Relaxed structures from a DFT study of the CsCl-type NiAl(110) / 6.9 C atoms per nm² / CsCl-type NiAl(110) junction

They can include metastable forms and reference structures, such as a clean host or a free molecule. Learned potentials proposed many of the starting structures, and made any amorphous part.

The stack (Al49C4Ni49), relaxed in r2SCAN under constraints:
102
Lattice="7.0148 0 0 2.3382 8.267 0 0 0 34" pbc="T T F"
Ni 3.507 0 6.5
Al 5.846 0.827 6.5
Ni 1.169 1.653 6.5
Al 3.507 2.48 6.5
Ni 5.846 3.307 6.5
Al 1.169 4.133 6.5
Ni 3.507 4.96 6.5
Al 5.846 5.787 6.5
Ni 8.184 6.614 6.5
Al 3.507 7.44 6.5
Ni 0 0 8.525
Al 2.338 0.827 8.525
Ni 4.676 1.653 8.525
Al 7.015 2.48 8.525
Ni 2.338 3.307 8.525
Al 4.676 4.133 8.525
Ni 7.015 4.96 8.525
Al 2.338 5.787 8.525
Ni 4.676 6.614 8.525
Al 7.015 7.44 8.525
Al 5.863 0.822 10.536
Ni 1.162 1.657 10.534
Al 3.483 2.491 10.522
Ni 5.835 3.293 10.517
Ni 3.518 4.989 10.531
Al 5.86 5.789 10.543
Ni 3.512 0.013 10.571
Al 1.174 4.133 10.563
Ni 8.18 6.603 10.551
Al 3.502 7.45 10.559
Ni 4.673 1.704 12.491
Al 4.648 4.11 12.487
Al 7.063 7.5 12.534
Al 2.317 0.856 12.582
Al 7.003 2.478 12.563
Ni 2.338 3.275 12.623
Al 2.347 5.772 12.575
Ni 4.658 6.648 12.603
Ni 0.008 0.01 12.653
Ni 7.056 4.877 12.654
C 5.51 5.346 13.914
C 6.092 6.626 14.147
Al 5.823 0.928 14.621
Ni 1.076 1.747 14.63
Al 3.519 2.454 14.637
Ni 5.894 3.537 14.598
Ni 3.675 4.995 14.637
Ni 8.196 6.557 14.566
Al 1.265 4.159 14.69
Al 3.465 7.503 14.69
C 5.761 7.472 15.279
C 3.955 0.53 15.391
Ni 0.041 0.096 16.685
Al 2.321 0.926 16.724
Al 7.007 2.559 16.678
Ni 2.359 3.368 16.709
Al 4.715 4.176 16.707
Al 2.372 5.843 16.665
Ni 4.69 6.667 16.722
Ni 4.691 1.649 16.832
Ni 7.081 4.985 16.754
Al 7.129 7.435 16.868
Ni 1.191 1.721 18.747
Ni 5.858 3.338 18.723
Al 1.196 4.182 18.747
Ni 3.533 5.044 18.711
Al 3.54 7.501 18.742
Ni 3.519 0.063 18.803
Al 5.888 0.871 18.786
Al 3.519 2.554 18.77
Al 5.869 5.831 18.756
Ni 8.243 6.643 18.795
Ni 0.027 0.043 20.786
Al 2.353 0.888 20.788
Ni 4.693 1.706 20.791
Al 7.032 2.533 20.778
Ni 2.355 3.363 20.787
Al 4.696 4.188 20.766
Ni 7.034 5.002 20.784
Al 2.373 5.829 20.787
Ni 4.707 6.673 20.788
Al 7.042 7.485 20.789
Ni 3.528 0.052 22.801
Al 5.866 0.878 22.801
Ni 1.19 1.705 22.801
Al 3.528 2.532 22.801
Ni 5.866 3.359 22.801
Al 1.19 4.185 22.801
Ni 3.528 5.012 22.801
Al 5.866 5.839 22.801
Ni 8.204 6.665 22.801
Al 3.528 7.492 22.801
Ni 0.02 0.052 24.826
Al 2.359 0.878 24.826
Ni 4.697 1.705 24.826
Al 7.035 2.532 24.826
Ni 2.359 3.359 24.826
Al 4.697 4.185 24.826
Ni 7.035 5.012 24.826
Al 2.359 5.839 24.826
Ni 4.697 6.665 24.826
Al 7.035 7.492 24.826

The stack (Al49C4Ni49), relaxed in r2SCAN under constraints:
102
Lattice="7.0148 0 0 2.3382 8.267 0 0 0 34" pbc="T T F"
Ni 3.507 0 6.5
Al 5.846 0.827 6.5
Ni 1.169 1.653 6.5
Al 3.507 2.48 6.5
Ni 5.846 3.307 6.5
Al 1.169 4.133 6.5
Ni 3.507 4.96 6.5
Al 5.846 5.787 6.5
Ni 8.184 6.614 6.5
Al 3.507 7.44 6.5
Ni 0 0 8.525
Al 2.338 0.827 8.525
Ni 4.676 1.653 8.525
Al 7.015 2.48 8.525
Ni 2.338 3.307 8.525
Al 4.676 4.133 8.525
Ni 7.015 4.96 8.525
Al 2.338 5.787 8.525
Ni 4.676 6.614 8.525
Al 7.015 7.44 8.525
Al 5.868 0.812 10.529
Ni 1.162 1.661 10.531
Al 3.483 2.48 10.515
Ni 5.829 3.292 10.526
Ni 3.496 4.983 10.54
Al 5.855 5.778 10.538
Ni 8.188 6.596 10.546
Al 3.505 7.443 10.549
Al 8.174 4.136 10.576
Ni 5.867 8.255 10.586
Ni 4.711 1.69 12.472
Al 4.61 4.088 12.488
Ni 0.022 0.02 12.611
Al 2.339 0.833 12.551
Al 7.012 2.502 12.553
Ni 2.331 3.246 12.603
Al 2.319 5.756 12.59
Ni 4.696 6.621 12.556
Al 7.078 7.469 12.583
Ni 6.959 4.981 12.699
C 5.416 5.296 13.941
Al 5.881 0.923 14.593
Ni 1.13 1.692 14.58
Al 3.532 2.354 14.607
Ni 5.891 3.501 14.582
C 5.332 6.558 14.586
Ni 8.262 6.609 14.624
Al 3.481 7.465 14.626
Al 1.213 4.138 14.653
Ni 3.572 4.787 14.678
C 6.483 7.404 14.823
C 3.971 0.457 15.354
Al 2.391 0.776 16.647
Al 7.063 2.444 16.648
Ni 4.671 6.431 16.623
Ni 2.447 8.238 16.647
Ni 2.368 3.247 16.654
Al 4.727 3.998 16.713
Ni 7.074 4.86 16.746
Al 2.369 5.716 16.669
Ni 4.809 1.513 16.784
Al 7.147 7.307 16.815
Al 5.935 0.715 18.746
Ni 1.242 1.562 18.681
Al 3.553 2.39 18.711
Ni 5.893 3.176 18.706
Al 1.217 4.028 18.712
Ni 3.539 4.876 18.699
Al 5.873 5.686 18.7
Al 3.574 7.341 18.679
Ni 5.893 8.173 18.728
Ni 8.255 6.495 18.761
Al 2.384 0.724 20.732
Ni 4.726 1.549 20.745
Al 7.071 2.367 20.733
Ni 2.387 3.199 20.736
Al 4.722 4.027 20.726
Ni 7.052 4.842 20.732
Al 2.392 5.669 20.748
Ni 4.727 6.512 20.731
Al 7.061 7.329 20.743
Ni 2.393 8.143 20.742
Al 5.893 0.713 22.754
Ni 1.216 1.54 22.754
Al 3.555 2.367 22.754
Ni 5.893 3.193 22.754
Al 1.216 4.02 22.754
Ni 3.555 4.847 22.754
Al 5.893 5.673 22.754
Ni 8.231 6.5 22.754
Al 3.555 7.327 22.754
Ni 5.893 8.154 22.754
Al 2.385 0.713 24.779
Ni 4.724 1.54 24.779
Al 7.062 2.367 24.779
Ni 2.385 3.193 24.779
Al 4.724 4.02 24.779
Ni 7.062 4.847 24.779
Al 2.385 5.673 24.779
Ni 4.724 6.5 24.779
Al 7.062 7.327 24.779
Ni 2.385 8.154 24.779

The stack (Al49C4Ni49), relaxed in r2SCAN under constraints:
102
Lattice="7.0148 0 0 2.3382 8.267 0 0 0 34" pbc="T T F"
Ni 3.507 0 6.5
Al 5.846 0.827 6.5
Ni 1.169 1.653 6.5
Al 3.507 2.48 6.5
Ni 5.846 3.307 6.5
Al 1.169 4.133 6.5
Ni 3.507 4.96 6.5
Al 5.846 5.787 6.5
Ni 8.184 6.614 6.5
Al 3.507 7.44 6.5
Ni 0 0 8.525
Al 2.338 0.827 8.525
Ni 4.676 1.653 8.525
Al 7.015 2.48 8.525
Ni 2.338 3.307 8.525
Al 4.676 4.133 8.525
Ni 7.015 4.96 8.525
Al 2.338 5.787 8.525
Ni 4.676 6.614 8.525
Al 7.015 7.44 8.525
Al 5.854 0.833 10.52
Al 3.505 2.491 10.536
Ni 5.854 3.303 10.544
Al 1.175 4.137 10.546
Ni 3.515 4.984 10.535
Al 5.861 5.777 10.524
Ni 8.182 6.618 10.546
Ni 3.499 0.01 10.56
Ni 1.175 1.652 10.559
Al 3.506 7.445 10.568
Ni 4.725 1.694 12.52
Ni 4.733 6.518 12.532
Al 7.019 7.488 12.519
Ni 6.957 0.019 12.588
Al 2.348 0.838 12.594
Al 7.026 2.47 12.58
Ni 2.345 3.299 12.56
Al 4.624 4.112 12.557
Ni 6.972 4.869 12.583
Al 2.349 5.796 12.559
C 6.052 6.589 14.154
C 2.668 0.533 14.624
Al 5.793 0.931 14.631
Al 3.529 2.472 14.632
Ni 5.834 3.498 14.616
Al 1.243 4.108 14.598
Ni 3.431 4.95 14.604
C 6.562 5.321 14.557
Ni 8.098 6.647 14.622
Al 3.317 7.431 14.621
Ni 1.077 1.673 14.673
C 5.364 7.493 15.063
Ni 6.948 5.088 16.517
Ni 6.91 0.119 16.662
Al 2.311 0.992 16.716
Ni 4.716 1.833 16.747
Al 7.011 2.609 16.683
Ni 2.355 3.435 16.68
Al 4.644 4.276 16.666
Al 2.307 5.897 16.672
Ni 4.624 6.742 16.713
Al 6.957 7.595 16.71
Ni 3.482 0.162 18.705
Al 5.836 0.974 18.729
Ni 1.158 1.821 18.713
Al 3.497 2.648 18.716
Ni 5.835 3.444 18.693
Al 8.16 4.293 18.669
Ni 3.495 5.139 18.69
Al 5.837 5.922 18.68
Ni 8.159 6.763 18.706
Al 3.471 7.602 18.696
Ni 7.004 0.159 20.741
Al 2.321 0.985 20.728
Ni 4.656 1.802 20.738
Al 7 2.639 20.728
Ni 2.323 3.475 20.726
Al 4.662 4.291 20.72
Ni 6.996 5.107 20.707
Al 2.317 5.942 20.723
Ni 4.655 6.768 20.719
Al 6.995 7.588 20.724
Ni 3.491 0.156 22.744
Al 5.83 0.983 22.744
Ni 1.153 1.81 22.744
Al 3.491 2.636 22.744
Ni 5.83 3.463 22.744
Al 8.168 4.29 22.744
Ni 3.491 5.116 22.744
Al 5.83 5.943 22.744
Ni 8.168 6.77 22.744
Al 3.491 7.597 22.744
Ni 6.999 0.156 24.769
Al 2.322 0.983 24.769
Ni 4.66 1.81 24.769
Al 6.999 2.636 24.769
Ni 2.322 3.463 24.769
Al 4.66 4.29 24.769
Ni 6.999 5.116 24.769
Al 2.322 5.943 24.769
Ni 4.66 6.77 24.769
Al 6.999 7.597 24.769

The stack (Al53C4Ni53), relaxed in r2SCAN under constraints:
110
Lattice="7.0148 0 0 2.3382 8.267 0 0 0 34" pbc="T T F"
Ni 3.507 0 6.5
Al 5.846 0.827 6.5
Ni 1.169 1.653 6.5
Al 3.507 2.48 6.5
Ni 5.846 3.307 6.5
Al 1.169 4.133 6.5
Ni 3.507 4.96 6.5
Al 5.846 5.787 6.5
Ni 8.184 6.614 6.5
Al 3.507 7.44 6.5
Ni 0 0 8.525
Al 2.338 0.827 8.525
Ni 4.676 1.653 8.525
Al 7.015 2.48 8.525
Ni 2.338 3.307 8.525
Al 4.676 4.133 8.525
Ni 7.015 4.96 8.525
Al 2.338 5.787 8.525
Ni 4.676 6.614 8.525
Al 7.015 7.44 8.525
Al 5.839 0.824 10.544
Ni 1.163 1.636 10.526
Ni 5.837 3.31 10.528
Ni 3.511 4.953 10.532
Ni 8.188 6.612 10.541
Ni 5.838 8.265 10.529
Al 3.497 2.478 10.551
Al 8.181 4.13 10.552
Al 5.85 5.781 10.561
Al 3.508 7.429 10.552
Al 6.999 2.479 12.536
Al 6.992 7.44 12.539
Al 2.327 0.815 12.572
Ni 4.667 1.667 12.572
Ni 2.307 3.284 12.587
Al 4.676 4.133 12.57
Ni 7.049 4.945 12.621
Al 2.355 5.768 12.562
Ni 4.673 6.597 12.599
Ni 9.335 8.248 12.574
Al 5.819 0.768 14.539
Ni 8.184 6.618 14.543
Ni 1.102 1.707 14.608
Al 3.492 2.459 14.56
Al 5.915 5.793 14.577
Al 3.495 7.496 14.616
Ni 5.836 8.244 14.632
Ni 5.91 3.311 14.699
Al 1.245 4.152 14.703
Ni 3.532 5.048 14.668
C 6.769 2.06 15.932
C 4.915 4.489 15.923
Al 2.36 0.956 16.61
Ni 4.828 1.66 16.61
Ni 2.92 3.575 16.61
Al 2.227 5.946 16.61
Ni 4.677 6.555 16.611
Al 7.043 7.432 16.61
C 6.769 2.061 17.289
C 4.917 4.491 17.297
Ni 5.91 3.312 18.522
Al 1.246 4.152 18.517
Ni 1.102 1.707 18.613
Ni 3.533 5.047 18.552
Al 5.915 5.793 18.643
Al 3.495 7.495 18.604
Ni 5.836 8.244 18.589
Al 5.819 0.768 18.681
Al 3.492 2.458 18.661
Ni 8.185 6.618 18.678
Al 2.327 0.815 20.649
Ni 4.667 1.667 20.649
Ni 2.307 3.283 20.633
Ni 7.049 4.945 20.599
Ni 4.673 6.596 20.622
Ni 9.335 8.248 20.647
Al 6.999 2.479 20.684
Al 4.676 4.132 20.65
Al 2.355 5.767 20.659
Al 6.993 7.44 20.682
Al 5.839 0.823 22.677
Ni 1.162 1.635 22.695
Al 3.497 2.477 22.67
Ni 5.837 3.309 22.693
Al 8.18 4.128 22.669
Ni 3.51 4.951 22.689
Al 5.85 5.779 22.659
Ni 8.187 6.611 22.68
Al 3.508 7.428 22.668
Ni 5.838 8.263 22.692
Al 2.337 0.824 24.696
Ni 4.676 1.651 24.696
Al 7.014 2.478 24.696
Ni 2.337 3.305 24.696
Al 4.676 4.131 24.696
Ni 7.014 4.958 24.696
Al 2.337 5.785 24.696
Ni 4.676 6.611 24.696
Al 7.014 7.438 24.696
Ni 2.337 8.265 24.696
Al 5.845 0.824 26.721
Ni 1.168 1.651 26.721
Al 3.507 2.478 26.721
Ni 5.845 3.305 26.721
Al 1.168 4.131 26.721
Ni 3.507 4.958 26.721
Al 5.845 5.785 26.721
Ni 8.183 6.611 26.721
Al 3.507 7.438 26.721
Ni 5.845 8.265 26.721

The stack (Al48C4Ni48), relaxed in r2SCAN under constraints:
100
Lattice="7.0148 0 0 2.3382 8.267 0 0 0 34" pbc="T T F"
Ni 3.507 0 6.5
Al 5.846 0.827 6.5
Ni 1.169 1.653 6.5
Al 3.507 2.48 6.5
Ni 5.846 3.307 6.5
Al 1.169 4.133 6.5
Ni 3.507 4.96 6.5
Al 5.846 5.787 6.5
Ni 8.184 6.614 6.5
Al 3.507 7.44 6.5
Ni 0 0 8.525
Al 2.338 0.827 8.525
Ni 4.676 1.653 8.525
Al 7.015 2.48 8.525
Ni 2.338 3.307 8.525
Al 4.676 4.133 8.525
Ni 7.015 4.96 8.525
Al 2.338 5.787 8.525
Ni 4.676 6.614 8.525
Al 7.015 7.44 8.525
Al 5.867 0.817 10.54
Al 3.492 2.488 10.516
Ni 5.836 3.296 10.549
Ni 3.505 4.983 10.542
Al 5.836 5.797 10.52
Al 3.512 7.449 10.549
Ni 3.544 0 10.587
Ni 1.172 1.646 10.565
Al 8.18 4.13 10.551
Ni 8.16 6.597 10.554
Ni 4.683 1.671 12.517
Al 4.655 4.089 12.517
Al 2.33 5.777 12.536
Ni 0.037 0.094 12.645
Al 2.415 0.846 12.553
Al 7.011 2.544 12.594
Ni 2.337 3.295 12.607
Ni 6.956 5.024 12.583
Ni 4.747 6.634 12.678
Al 7.1 7.469 12.678
C 5.607 5.376 13.908
C 3.763 7.821 13.904
Al 5.739 0.995 14.585
Ni 1.175 1.607 14.59
Al 3.542 2.484 14.587
Al 8.213 4.274 14.587
Ni 3.667 4.98 14.59
Ni 8.78 6.896 14.588
C 5.61 5.375 15.265
C 3.755 7.806 15.278
Ni 0.031 0.099 16.529
Ni 4.75 6.627 16.497
Al 7.099 7.468 16.497
Al 2.415 0.843 16.623
Al 7.009 2.546 16.583
Ni 2.335 3.295 16.566
Ni 6.956 5.023 16.591
Al 2.33 5.777 16.64
Ni 4.684 1.667 16.653
Al 4.657 4.085 16.659
Al 5.869 0.816 18.637
Ni 1.172 1.646 18.601
Ni 5.834 3.297 18.625
Al 8.179 4.131 18.627
Ni 3.504 4.982 18.628
Ni 8.159 6.599 18.614
Al 3.513 7.448 18.629
Ni 5.886 8.262 18.58
Al 3.492 2.489 18.66
Al 5.836 5.795 18.663
Al 2.348 0.828 20.639
Al 7.021 2.476 20.647
Al 2.334 5.792 20.649
Al 7.017 7.444 20.648
Ni 0.009 0 20.667
Ni 4.686 1.659 20.658
Ni 2.337 3.312 20.671
Al 4.676 4.138 20.656
Ni 7.014 4.95 20.674
Ni 4.674 6.625 20.672
Ni 3.512 0.006 22.675
Al 5.851 0.833 22.675
Ni 1.174 1.66 22.675
Al 3.512 2.486 22.675
Ni 5.851 3.313 22.675
Al 1.174 4.14 22.675
Ni 3.512 4.966 22.675
Al 5.851 5.793 22.675
Ni 8.189 6.62 22.675
Al 3.512 7.446 22.675
Ni 0.005 0.006 24.7
Al 2.343 0.833 24.7
Ni 4.681 1.66 24.7
Al 7.02 2.486 24.7
Ni 2.343 3.313 24.7
Al 4.681 4.14 24.7
Ni 7.02 4.966 24.7
Al 2.343 5.793 24.7
Ni 4.681 6.62 24.7
Al 7.02 7.446 24.7

The stack (Al53C4Ni53), relaxed in r2SCAN under constraints:
110
Lattice="7.0148 0 0 2.3382 8.267 0 0 0 34" pbc="T T F"
Ni 3.507 0 6.5
Al 5.846 0.827 6.5
Ni 1.169 1.653 6.5
Al 3.507 2.48 6.5
Ni 5.846 3.307 6.5
Al 1.169 4.133 6.5
Ni 3.507 4.96 6.5
Al 5.846 5.787 6.5
Ni 8.184 6.614 6.5
Al 3.507 7.44 6.5
Ni 0 0 8.525
Al 2.338 0.827 8.525
Ni 4.676 1.653 8.525
Al 7.015 2.48 8.525
Ni 2.338 3.307 8.525
Al 4.676 4.133 8.525
Ni 7.015 4.96 8.525
Al 2.338 5.787 8.525
Ni 4.676 6.614 8.525
Al 7.015 7.44 8.525
Al 5.839 0.829 10.548
Ni 1.167 1.647 10.534
Ni 5.845 3.31 10.532
Ni 3.509 4.959 10.527
Al 5.85 5.785 10.548
Ni 8.189 6.615 10.533
Al 3.51 7.437 10.547
Ni 5.839 8.262 10.532
Al 3.502 2.478 10.553
Al 1.172 4.13 10.551
Al 7.015 7.44 12.544
Al 2.337 0.823 12.578
Ni 4.659 1.676 12.59
Al 7 2.478 12.552
Ni 2.324 3.292 12.595
Al 4.668 4.135 12.556
Ni 7.023 4.942 12.586
Al 2.351 5.777 12.555
Ni 4.686 6.604 12.578
Ni 2.341 8.259 12.569
Al 5.821 0.782 14.517
Ni 1.124 1.68 14.643
Al 3.453 2.476 14.643
Al 1.19 4.137 14.62
Ni 3.52 4.966 14.649
Al 5.913 5.809 14.565
Ni 8.209 6.591 14.584
Al 3.523 7.455 14.579
Ni 5.87 8.249 14.616
Ni 5.787 3.327 14.704
C 6.775 2.159 15.932
C 4.908 4.562 15.941
Ni 0.071 0.13 16.621
Al 2.432 0.86 16.621
Ni 4.844 1.621 16.621
Al 2.28 5.805 16.621
Ni 4.684 6.565 16.62
Al 7.059 7.415 16.621
C 6.776 2.159 17.31
C 4.907 4.561 17.299
Ni 5.786 3.326 18.537
Ni 1.125 1.677 18.598
Al 3.454 2.475 18.599
Al 1.19 4.135 18.621
Ni 3.52 4.964 18.592
Ni 5.87 8.248 18.625
Al 5.822 0.78 18.724
Al 5.914 5.808 18.676
Ni 8.209 6.59 18.657
Al 3.523 7.454 18.662
Ni 2.324 3.29 20.646
Al 2.337 0.82 20.664
Ni 4.659 1.674 20.651
Al 7 2.476 20.69
Al 4.669 4.132 20.686
Ni 7.024 4.94 20.655
Al 2.351 5.774 20.686
Ni 4.687 6.602 20.663
Al 7.016 7.437 20.698
Ni 2.342 8.257 20.672
Al 5.839 0.825 22.693
Ni 1.168 1.643 22.707
Al 3.502 2.474 22.689
Ni 5.845 3.307 22.709
Al 1.172 4.126 22.69
Ni 3.509 4.955 22.715
Al 5.85 5.781 22.693
Ni 8.189 6.611 22.708
Al 3.51 7.433 22.694
Ni 5.839 8.259 22.709
Al 2.339 0.822 24.716
Ni 4.677 1.649 24.716
Al 7.015 2.475 24.716
Ni 2.339 3.302 24.716
Al 4.677 4.129 24.716
Ni 7.015 4.955 24.716
Al 2.339 5.782 24.716
Ni 4.677 6.609 24.716
Al 7.015 7.435 24.716
Ni 2.339 8.262 24.716
Al 5.846 0.822 26.741
Ni 1.17 1.649 26.741
Al 3.508 2.475 26.741
Ni 5.846 3.302 26.741
Al 1.17 4.129 26.741
Ni 3.508 4.955 26.741
Al 5.846 5.782 26.741
Ni 8.184 6.609 26.741
Al 3.508 7.435 26.741
Ni 5.846 8.262 26.741

The stack (Al48C4Ni48), relaxed in r2SCAN under constraints:
100
Lattice="7.0148 0 0 2.3382 8.267 0 0 0 34" pbc="T T F"
Ni 3.507 0 6.5
Al 5.846 0.827 6.5
Ni 1.169 1.653 6.5
Al 3.507 2.48 6.5
Ni 5.846 3.307 6.5
Al 1.169 4.133 6.5
Ni 3.507 4.96 6.5
Al 5.846 5.787 6.5
Ni 8.184 6.614 6.5
Al 3.507 7.44 6.5
Ni 0 0 8.525
Al 2.338 0.827 8.525
Ni 4.676 1.653 8.525
Al 7.015 2.48 8.525
Ni 2.338 3.307 8.525
Al 4.676 4.133 8.525
Ni 7.015 4.96 8.525
Al 2.338 5.787 8.525
Ni 4.676 6.614 8.525
Al 7.015 7.44 8.525
Al 5.858 0.82 10.535
Ni 1.179 1.645 10.549
Al 3.509 2.483 10.522
Ni 5.851 3.303 10.544
Al 5.832 5.789 10.531
Al 3.501 7.443 10.535
Al 1.169 4.132 10.555
Ni 3.493 4.984 10.557
Ni 8.171 6.603 10.563
Ni 5.855 8.255 10.556
Al 2.407 0.852 12.543
Al 4.652 4.094 12.494
Ni 0.015 0.004 12.627
Ni 4.7 1.638 12.558
Al 7.032 2.497 12.558
Ni 2.365 3.29 12.589
Ni 6.971 4.99 12.618
Al 2.286 5.784 12.617
Al 7.036 7.446 12.597
Ni 4.617 6.639 12.682
C 5.608 5.468 13.907
C 3.743 7.878 13.92
Al 5.786 0.848 14.595
Ni 1.175 1.61 14.601
Al 3.553 2.461 14.597
Ni 5.922 3.439 14.6
Al 1.265 4.172 14.595
Ni 3.674 4.935 14.599
C 5.606 5.465 15.286
C 3.743 7.872 15.279
Ni 4.62 6.636 16.512
Ni 0.013 0.009 16.567
Ni 4.704 1.633 16.632
Al 7.032 2.498 16.641
Ni 2.363 3.292 16.601
Ni 6.971 4.99 16.574
Al 2.286 5.787 16.576
Al 7.037 7.446 16.6
Al 2.408 0.852 16.654
Al 4.653 4.091 16.702
Ni 1.181 1.646 18.641
Ni 5.85 3.3 18.649
Al 1.169 4.131 18.64
Ni 3.491 4.983 18.629
Ni 8.171 6.6 18.625
Ni 5.855 8.252 18.635
Al 5.86 0.818 18.663
Al 3.51 2.482 18.674
Al 5.832 5.787 18.666
Al 3.501 7.443 18.662
Ni 0.004 0 20.691
Al 2.344 0.826 20.671
Ni 4.684 1.655 20.685
Al 7.019 2.478 20.671
Ni 2.334 3.304 20.686
Al 4.672 4.136 20.67
Ni 7.015 4.955 20.684
Al 2.334 5.786 20.666
Ni 4.677 6.618 20.686
Al 7.019 7.437 20.667
Ni 3.51 0.001 22.693
Al 5.848 0.827 22.693
Ni 1.172 1.654 22.693
Al 3.51 2.481 22.693
Ni 5.848 3.307 22.693
Al 1.171 4.134 22.693
Ni 3.51 4.961 22.693
Al 5.848 5.787 22.693
Ni 8.186 6.614 22.693
Al 3.51 7.441 22.693
Ni 0.002 0.001 24.718
Al 2.341 0.827 24.718
Ni 4.679 1.654 24.718
Al 7.017 2.481 24.718
Ni 2.341 3.307 24.718
Al 4.679 4.134 24.718
Ni 7.017 4.961 24.718
Al 2.341 5.787 24.718
Ni 4.679 6.614 24.718
Al 7.017 7.441 24.718

The stack (Al48C4Ni48), relaxed in r2SCAN under constraints:
100
Lattice="7.0148 0 0 2.3382 8.267 0 0 0 34" pbc="T T F"
Ni 3.507 0 6.5
Al 5.846 0.827 6.5
Ni 1.169 1.653 6.5
Al 3.507 2.48 6.5
Ni 5.846 3.307 6.5
Al 1.169 4.133 6.5
Ni 3.507 4.96 6.5
Al 5.846 5.787 6.5
Ni 8.184 6.614 6.5
Al 3.507 7.44 6.5
Ni 0 0 8.525
Al 2.338 0.827 8.525
Ni 4.676 1.653 8.525
Al 7.015 2.48 8.525
Ni 2.338 3.307 8.525
Al 4.676 4.133 8.525
Ni 7.015 4.96 8.525
Al 2.338 5.787 8.525
Ni 4.676 6.614 8.525
Al 7.015 7.44 8.525
Ni 3.523 0.012 10.523
Al 5.877 0.836 10.522
Al 3.495 2.485 10.533
Ni 5.819 3.296 10.538
Ni 8.207 6.628 10.516
Ni 1.179 1.658 10.553
Al 8.155 4.149 10.58
Ni 3.507 4.964 10.552
Al 5.858 5.775 10.562
Al 3.532 7.433 10.556
Ni 4.705 1.663 12.516
Al 7.005 2.51 12.544
Al 2.311 5.748 12.546
Al 7.064 7.518 12.467
Al 2.374 0.79 12.578
Ni 2.317 3.262 12.574
Al 4.635 4.088 12.596
Ni 2.388 8.255 12.586
Ni 4.699 6.522 12.659
Ni 6.836 5.057 12.852
C 6.09 6.538 13.971
Ni 1.13 1.587 14.542
Al 5.828 0.757 14.551
Al 3.482 2.385 14.554
Ni 5.816 3.149 14.575
Al 1.14 4.026 14.604
Ni 3.397 4.908 14.569
Ni 8.158 6.501 14.56
Al 3.5 7.381 14.615
C 6.148 6.746 15.386
C 7.149 7.723 15.869
Ni 6.808 5.059 16.416
Al 4.614 4.008 16.546
Al 2.153 0.697 16.55
Ni 4.608 1.483 16.587
Al 6.976 2.464 16.581
Ni 2.331 3.125 16.578
Al 2.282 5.692 16.566
Ni 4.616 6.456 16.578
C 7.36 7.921 17.254
Al 8.103 4.122 18.52
Ni 8.072 6.612 18.491
Ni 5.826 8.153 18.462
Al 5.916 0.826 18.616
Ni 1.173 1.646 18.619
Al 3.484 2.423 18.604
Ni 5.8 3.232 18.601
Ni 3.435 4.91 18.557
Al 5.772 5.691 18.585
Al 3.468 7.385 18.559
Al 2.329 0.774 20.591
Ni 4.668 1.598 20.608
Al 6.994 2.455 20.619
Ni 2.292 3.271 20.573
Al 4.63 4.088 20.6
Ni 6.973 4.928 20.593
Al 2.287 5.748 20.577
Ni 4.631 6.569 20.613
Al 6.973 7.397 20.601
Ni 9.335 8.226 20.599
Al 5.812 0.778 22.616
Ni 1.136 1.605 22.616
Al 3.474 2.432 22.616
Ni 5.812 3.258 22.616
Al 8.151 4.085 22.616
Ni 3.474 4.912 22.616
Al 5.812 5.738 22.616
Ni 8.151 6.565 22.616
Al 3.474 7.392 22.616
Ni 5.812 8.219 22.616
Al 2.305 0.778 24.641
Ni 4.643 1.605 24.641
Al 6.981 2.432 24.641
Ni 2.305 3.258 24.641
Al 4.643 4.085 24.641
Ni 6.981 4.912 24.641
Al 2.305 5.738 24.641
Ni 4.643 6.565 24.641
Al 6.981 7.392 24.641
Ni 9.32 8.219 24.641
